Relaxed structures from a DFT study of these cases:
- the Ru-Ru pair (Ru on Al's site) in Al (Fm-3m); 108-site supercell
- Ru on Al's site in Al (Fm-3m); 108-site supercell

They can include metastable forms, forms that only their symmetry keeps from distorting, and reference structures, such as a clean host or a free molecule. Many lattices were held, and may come from another functional. Learned potentials proposed many of the starting structures, and made any amorphous part.

A supercell with Ru in place of Al and Ru in place of Al (106 Al and 2 Ru atoms), relaxed in r2SCAN:
108
Lattice="0 0 11.9621 11.9621 0 0 0 11.9621 0" pbc="T T T"
Al 11.948 0.067 0
Al 5.995 1.927 0
Al 2.031 2 0
Ru 10.074 2.099 0
Al 4.002 3.989 0
Al 8.042 3.974 0
Al 11.947 3.972 0
Al 2.001 5.988 0
Al 5.979 5.967 0
Al 9.975 6.019 0
Al 7.968 7.937 0
Al 0.002 7.989 0
Al 3.98 7.968 0
Al 1.979 9.966 0
Al 5.996 9.984 0
Al 9.901 9.982 0
Ru 7.869 11.857 0
Al 3.95 11.956 0
Al 9.905 0.064 1.82
Al 8.038 1.93 1.82
Al 11.926 1.998 1.946
Al 9.973 3.951 1.946
Al 7.97 10.005 1.946
Al 6.017 11.958 1.946
Al 1.966 0.017 1.981
Al 4.015 1.976 1.981
Al 6.028 3.941 1.959
Al 1.987 3.975 1.983
Al 3.986 5.982 2.013
Al 7.992 5.954 1.981
Al 11.95 5.974 1.983
Al 1.995 7.974 2.013
Al 5.994 7.981 1.983
Al 9.951 8.002 1.981
Al 3.994 9.981 1.983
Al 11.916 10.015 1.959
Al 7.992 0.017 3.982
Al 11.936 0.019 3.959
Al 2.004 2.003 3.999
Al 6.007 1.974 3.959
Al 9.951 1.976 3.982
Al 3.993 3.989 3.986
Al 7.994 3.961 3.959
Al 11.95 3.975 3.975
Al 1.991 5.978 3.993
Al 5.98 5.975 3.986
Al 9.978 5.991 3.999
Al 0.002 7.981 3.986
Al 3.99 7.978 3.993
Al 7.965 7.965 3.999
Al 1.988 9.967 3.986
Al 5.994 9.981 3.975
Al 9.949 9.994 3.959
Al 3.977 11.953 3.999
Al 9.967 0.002 5.981
Al 0.005 2.007 5.981
Al 3.995 1.999 5.981
Al 7.976 1.992 5.981
Al 2.004 3.998 5.981
Al 5.975 3.993 5.981
Al 9.982 3.993 5.981
Al 0.011 5.991 5.981
Al 3.977 5.992 5.981
Al 7.969 5.973 5.981
Al 2.004 7.964 5.981
Al 5.97 7.965 5.981
Al 9.974 7.983 5.981
Al 0.006 9.962 5.981
Al 3.978 9.957 5.981
Al 7.961 9.963 5.981
Al 5.976 11.948 5.981
Al 1.986 11.956 5.981
Al 7.992 0.017 7.98
Al 11.936 0.019 8.003
Al 2.004 2.003 7.963
Al 6.007 1.974 8.003
Al 9.951 1.976 7.98
Al 3.993 3.989 7.976
Al 7.994 3.961 8.003
Al 11.95 3.975 7.987
Al 1.991 5.978 7.969
Al 5.98 5.975 7.976
Al 9.978 5.991 7.963
Al 0.002 7.981 7.976
Al 3.99 7.978 7.969
Al 7.965 7.965 7.963
Al 1.988 9.967 7.976
Al 5.994 9.981 7.987
Al 9.949 9.994 8.003
Al 3.977 11.953 7.963
Al 3.986 5.982 9.95
Al 1.995 7.974 9.95
Al 1.966 0.017 9.981
Al 4.015 1.976 9.981
Al 11.926 1.998 10.016
Al 6.028 3.941 10.003
Al 1.987 3.975 9.979
Al 9.973 3.951 10.016
Al 7.992 5.954 9.981
Al 11.95 5.974 9.979
Al 5.994 7.981 9.979
Al 9.951 8.002 9.981
Al 3.994 9.981 9.979
Al 7.97 10.005 10.016
Al 11.916 10.015 10.003
Al 6.017 11.958 10.016
Al 9.905 0.064 10.142
Al 8.038 1.93 10.142

A supercell with Ru in place of Al and Ru in place of Al (106 Al and 2 Ru atoms), relaxed in r2SCAN:
108
Lattice="0 0 11.9621 11.9621 0 0 0 11.9621 0" pbc="T T T"
Al 0.027 0.007 0
Al 3.96 0.007 0
Ru 7.975 0.02 0
Al 6.027 1.945 0
Al 9.922 1.945 0
Al 1.994 1.996 0
Al 3.991 3.987 0
Al 7.975 3.987 0
Al 11.959 3.987 0
Al 1.994 5.979 0
Al 6.027 6.03 0
Al 9.922 6.03 0
Al 0.027 7.968 0
Al 3.96 7.968 0
Ru 7.975 7.954 0
Al 1.994 9.968 0
Al 6.063 9.968 0
Al 9.886 9.968 0
Al 7.975 1.945 1.948
Al 7.975 6.03 1.948
Al 6.042 7.989 1.933
Al 9.908 7.989 1.933
Al 7.975 9.968 1.911
Al 6.042 11.948 1.933
Al 9.908 11.948 1.933
Al 1.994 0.006 2.004
Al 4.005 1.979 1.987
Al 11.944 1.979 1.987
Al 1.994 3.987 2.014
Al 6.009 3.987 1.965
Al 9.94 3.987 1.965
Al 4.005 5.995 1.987
Al 11.944 5.995 1.987
Al 1.994 7.969 2.004
Al 4.028 9.968 1.96
Al 11.921 9.968 1.96
Al 6.015 9.968 3.946
Al 9.934 9.968 3.946
Al 0.006 0.003 3.993
Al 3.982 0.003 3.993
Al 7.975 0.007 4.014
Al 1.994 2.005 3.996
Al 5.988 1.979 3.969
Al 9.962 1.979 3.969
Al 3.992 3.987 3.982
Al 7.975 3.987 3.984
Al 11.957 3.987 3.982
Al 1.994 5.969 3.996
Al 5.988 5.995 3.969
Al 9.962 5.995 3.969
Al 0.006 7.972 3.993
Al 3.982 7.972 3.993
Al 7.975 7.968 4.014
Al 1.994 9.968 3.997
Al 1.994 0.008 5.981
Al 5.971 0.006 5.981
Al 9.979 0.006 5.981
Al 0.009 2.005 5.981
Al 3.978 2.005 5.981
Al 7.975 1.996 5.981
Al 1.994 3.987 5.981
Al 5.961 3.987 5.981
Al 9.988 3.987 5.981
Al 0.009 5.969 5.981
Al 3.978 5.969 5.981
Al 7.975 5.979 5.981
Al 1.994 7.967 5.981
Al 5.971 7.969 5.981
Al 9.979 7.969 5.981
Al 0.009 9.968 5.981
Al 3.978 9.968 5.981
Al 7.975 9.968 5.981
Al 7.975 0.007 7.948
Al 7.975 7.968 7.948
Al 0.006 0.003 7.969
Al 3.982 0.003 7.969
Al 1.994 2.005 7.966
Al 5.988 1.979 7.993
Al 9.962 1.979 7.993
Al 3.992 3.987 7.98
Al 7.975 3.987 7.978
Al 11.957 3.987 7.98
Al 1.994 5.969 7.966
Al 5.988 5.995 7.993
Al 9.962 5.995 7.993
Al 0.006 7.972 7.969
Al 3.982 7.972 7.969
Al 1.994 9.968 7.966
Al 6.015 9.968 8.016
Al 9.934 9.968 8.016
Al 1.994 3.987 9.948
Al 1.994 0.006 9.958
Al 7.975 1.945 10.015
Al 4.005 1.979 9.975
Al 11.944 1.979 9.975
Al 6.009 3.987 9.997
Al 9.94 3.987 9.997
Al 4.005 5.995 9.975
Al 7.975 6.03 10.015
Al 11.944 5.995 9.975
Al 1.994 7.969 9.958
Al 6.042 7.989 10.029
Al 9.908 7.989 10.029
Al 4.028 9.968 10.002
Al 11.921 9.968 10.002
Al 6.042 11.948 10.029
Al 9.908 11.948 10.029
Al 7.975 9.968 10.051

A supercell with Ru in place of Al and Ru in place of Al (106 Al and 2 Ru atoms), relaxed in r2SCAN:
108
Lattice="0 0 11.9621 11.9621 0 0 0 11.9621 0" pbc="T T T"
Al 6.027 1.944 0.005
Al 5.979 5.986 0.012
Al 7.972 7.948 0.009
Al 0.005 7.972 0.004
Al 3.988 7.971 0.016
Al 6.033 10.015 0.005
Al 9.94 0.014 1.929
Al 7.98 1.945 1.941
Al 7.984 10.015 1.947
Al 6.033 11.957 1.947
Al 1.982 0.014 1.977
Al 4.012 1.978 1.981
Al 11.945 1.974 2.011
Al 1.976 3.975 1.985
Al 5.999 3.979 1.982
Al 9.968 3.955 1.962
Al 0.005 5.985 2.008
Al 3.983 5.978 2.005
Al 7.974 5.981 1.996
Al 2.006 7.969 2.011
Al 5.997 7.995 1.989
Al 9.944 7.991 1.984
Al 4.007 9.984 1.978
Al 11.942 9.984 1.978
Al 1.995 2.005 3.992
Al 6 1.98 3.968
Al 9.95 1.977 3.969
Al 0 3.989 3.987
Al 3.992 3.998 3.984
Al 7.97 4.001 3.992
Al 2.006 5.984 3.999
Al 5.968 5.993 3.991
Al 9.968 5.986 3.993
Al 3.999 7.972 3.99
Al 7.966 7.966 3.996
Al 11.959 7.977 3.985
Al 2.006 9.951 3.993
Al 5.997 9.973 3.968
Al 9.944 9.978 3.971
Al 3.988 11.947 3.991
Al 0.005 11.958 3.991
Al 7.972 11.953 4.014
Al 1.974 0.013 6
Al 9.987 0.017 6
Al 0.003 2.002 5.954
Al 3.987 2.009 5.978
Al 7.97 1.997 5.978
Al 1.978 3.982 6.001
Al 5.968 4.005 5.976
Al 9.992 3.977 5.997
Al 0.009 5.99 5.972
Al 3.975 5.984 5.979
Al 7.978 5.979 5.983
Al 2.006 7.963 5.978
Al 5.968 7.971 5.969
Al 9.968 7.969 5.976
Al 0.005 9.954 5.977
Al 3.983 9.957 5.984
Al 7.974 9.967 5.981
Al 5.979 11.95 5.977
Al 3.963 0.015 7.987
Al 7.992 0.019 7.957
Al 11.957 0.048 8.027
Al 1.942 1.999 8.022
Al 5.993 1.979 7.991
Al 9.997 1.98 8.039
Al 11.953 3.941 8.021
Al 3.968 3.972 7.99
Al 7.994 3.972 7.99
Al 1.978 5.961 7.98
Al 5.968 5.986 7.957
Al 9.992 5.965 7.985
Al 0 7.975 7.973
Al 3.992 7.978 7.964
Al 7.97 7.971 7.961
Al 1.976 9.977 7.987
Al 5.999 9.98 7.983
Al 9.968 10 8.007
Al 1.947 0.05 9.964
Al 9.968 0.042 10.01
Al 7.949 1.94 10.022
Al 4.031 1.978 9.984
Ru 11.932 1.989 9.974
Al 1.942 3.941 9.963
Al 9.997 3.923 9.982
Al 5.993 3.971 9.983
Al 0.003 6.008 9.96
Al 3.987 5.985 9.953
Al 7.97 5.984 9.965
Al 1.995 7.97 9.957
Al 6 7.994 9.982
Al 9.95 7.993 9.986
Al 4.012 9.981 9.984
Al 7.98 10.021 10.017
Al 11.945 9.951 9.988
Al 6.027 11.957 10.018
Al 3.943 0.016 11.947
Al 0.026 0.054 11.909
Al 1.947 1.998 11.912
Al 9.968 1.952 11.92
Al 11.957 3.935 11.914
Al 3.963 3.975 11.947
Al 7.992 4.005 11.943
Al 1.974 5.962 11.949
Al 9.987 5.963 11.945
Al 1.982 9.985 11.948
Al 9.94 10.033 11.948
Ru 8.004 0.005 11.957
